Relaxed structures from a DFT study of a single Ag adatom on Ag(111)

They can include metastable forms and reference structures, such as a clean host or a free molecule. Learned potentials proposed many of the starting structures, and made any amorphous part.

A clean slab (Ag64), relaxed in r2SCAN+rVV10 with the first 32 atoms held:
64
Lattice="11.5315 0 0 5.7657 9.9866 0 0 0 22.6" pbc="T T F"
Ag 1.441 0.832 2
Ag 4.324 0.832 2
Ag 7.207 0.832 2
Ag 10.09 0.832 2
Ag 2.883 3.329 2
Ag 5.766 3.329 2
Ag 8.649 3.329 2
Ag 11.531 3.329 2
Ag 4.324 5.825 2
Ag 7.207 5.825 2
Ag 10.09 5.825 2
Ag 12.973 5.825 2
Ag 5.766 8.322 2
Ag 8.649 8.322 2
Ag 11.531 8.322 2
Ag 14.414 8.322 2
Ag 2.883 1.664 4.354
Ag 5.766 1.664 4.354
Ag 8.649 1.664 4.354
Ag 11.531 1.664 4.354
Ag 4.324 4.161 4.354
Ag 7.207 4.161 4.354
Ag 10.09 4.161 4.354
Ag 12.973 4.161 4.354
Ag 5.766 6.658 4.354
Ag 8.649 6.658 4.354
Ag 11.531 6.658 4.354
Ag 14.414 6.658 4.354
Ag 7.207 9.154 4.354
Ag 10.09 9.154 4.354
Ag 12.973 9.154 4.354
Ag 15.856 9.154 4.354
Ag 0 0 6.681
Ag 2.883 0 6.681
Ag 5.766 0 6.681
Ag 8.649 0 6.681
Ag 1.441 2.497 6.681
Ag 4.324 2.497 6.681
Ag 7.207 2.497 6.681
Ag 10.09 2.497 6.681
Ag 2.883 4.993 6.681
Ag 5.766 4.993 6.681
Ag 8.649 4.993 6.681
Ag 11.531 4.993 6.681
Ag 4.324 7.49 6.681
Ag 7.207 7.49 6.681
Ag 10.09 7.49 6.681
Ag 12.973 7.49 6.681
Ag 1.441 0.832 9.024
Ag 4.324 0.832 9.024
Ag 7.207 0.832 9.024
Ag 10.09 0.832 9.024
Ag 2.883 3.329 9.024
Ag 5.766 3.329 9.024
Ag 8.649 3.329 9.024
Ag 11.531 3.329 9.024
Ag 4.324 5.825 9.024
Ag 7.207 5.825 9.024
Ag 10.09 5.825 9.024
Ag 12.973 5.825 9.024
Ag 5.766 8.322 9.024
Ag 8.649 8.322 9.024
Ag 11.531 8.322 9.024
Ag 14.414 8.322 9.024

A clean slab (Ag64), relaxed in PBEsol with the first 32 atoms held:
64
Lattice="11.467 0 0 5.7335 9.9307 0 0 0 22.4737" pbc="T T F"
Ag 1.433 0.828 1.989
Ag 4.3 0.828 1.989
Ag 7.167 0.828 1.989
Ag 10.034 0.828 1.989
Ag 2.867 3.31 1.989
Ag 5.734 3.31 1.989
Ag 8.6 3.31 1.989
Ag 11.467 3.31 1.989
Ag 4.3 5.793 1.989
Ag 7.167 5.793 1.989
Ag 10.034 5.793 1.989
Ag 12.9 5.793 1.989
Ag 5.734 8.276 1.989
Ag 8.6 8.276 1.989
Ag 11.467 8.276 1.989
Ag 14.334 8.276 1.989
Ag 2.867 1.655 4.33
Ag 5.734 1.655 4.33
Ag 8.6 1.655 4.33
Ag 11.467 1.655 4.33
Ag 4.3 4.138 4.33
Ag 7.167 4.138 4.33
Ag 10.034 4.138 4.33
Ag 12.9 4.138 4.33
Ag 5.734 6.62 4.33
Ag 8.6 6.62 4.33
Ag 11.467 6.62 4.33
Ag 14.334 6.62 4.33
Ag 7.167 9.103 4.33
Ag 10.034 9.103 4.33
Ag 12.9 9.103 4.33
Ag 15.767 9.103 4.33
Ag 0 0 6.638
Ag 2.867 0 6.638
Ag 5.734 0 6.638
Ag 8.6 0 6.638
Ag 1.433 2.483 6.638
Ag 4.3 2.483 6.638
Ag 7.167 2.483 6.638
Ag 10.034 2.483 6.638
Ag 2.867 4.965 6.638
Ag 5.734 4.965 6.638
Ag 8.6 4.965 6.638
Ag 11.467 4.965 6.638
Ag 4.3 7.448 6.638
Ag 7.167 7.448 6.638
Ag 10.034 7.448 6.638
Ag 12.9 7.448 6.638
Ag 1.433 0.828 8.957
Ag 4.3 0.828 8.957
Ag 7.167 0.828 8.957
Ag 10.034 0.828 8.957
Ag 2.867 3.31 8.957
Ag 5.734 3.31 8.957
Ag 8.6 3.31 8.957
Ag 11.467 3.31 8.957
Ag 4.3 5.793 8.957
Ag 7.167 5.793 8.957
Ag 10.034 5.793 8.957
Ag 12.9 5.793 8.957
Ag 5.734 8.276 8.957
Ag 8.6 8.276 8.957
Ag 11.467 8.276 8.957
Ag 14.334 8.276 8.957

A clean slab (Ag64), relaxed in RPBE with the first 32 atoms held:
64
Lattice="11.9102 0 0 5.9551 10.3145 0 0 0 23.3422" pbc="T T F"
Ag 1.489 0.86 2.066
Ag 4.466 0.86 2.066
Ag 7.444 0.86 2.066
Ag 10.421 0.86 2.066
Ag 2.977 3.438 2.066
Ag 5.955 3.438 2.066
Ag 8.933 3.438 2.066
Ag 11.91 3.438 2.066
Ag 4.466 6.017 2.066
Ag 7.444 6.017 2.066
Ag 10.421 6.017 2.066
Ag 13.399 6.017 2.066
Ag 5.955 8.595 2.066
Ag 8.933 8.595 2.066
Ag 11.91 8.595 2.066
Ag 14.888 8.595 2.066
Ag 2.978 1.719 4.497
Ag 5.955 1.719 4.497
Ag 8.933 1.719 4.497
Ag 11.91 1.719 4.497
Ag 4.466 4.298 4.497
Ag 7.444 4.298 4.497
Ag 10.421 4.298 4.497
Ag 13.399 4.298 4.497
Ag 5.955 6.876 4.497
Ag 8.933 6.876 4.497
Ag 11.91 6.876 4.497
Ag 14.888 6.876 4.497
Ag 7.444 9.455 4.497
Ag 10.421 9.455 4.497
Ag 13.399 9.455 4.497
Ag 16.377 9.455 4.497
Ag 0 0 6.889
Ag 2.978 0 6.889
Ag 5.955 0 6.889
Ag 8.933 0 6.889
Ag 1.489 2.579 6.889
Ag 4.466 2.579 6.889
Ag 7.444 2.579 6.889
Ag 10.421 2.579 6.889
Ag 2.978 5.157 6.889
Ag 5.955 5.157 6.889
Ag 8.933 5.157 6.889
Ag 11.91 5.157 6.889
Ag 4.466 7.736 6.889
Ag 7.444 7.736 6.889
Ag 10.421 7.736 6.889
Ag 13.399 7.736 6.889
Ag 1.489 0.86 9.306
Ag 4.466 0.86 9.306
Ag 7.444 0.86 9.306
Ag 10.421 0.86 9.306
Ag 2.977 3.438 9.306
Ag 5.955 3.438 9.306
Ag 8.933 3.438 9.306
Ag 11.91 3.438 9.306
Ag 4.466 6.017 9.306
Ag 7.444 6.017 9.306
Ag 10.421 6.017 9.306
Ag 13.399 6.017 9.306
Ag 5.955 8.595 9.306
Ag 8.933 8.595 9.306
Ag 11.91 8.595 9.306
Ag 14.888 8.595 9.306
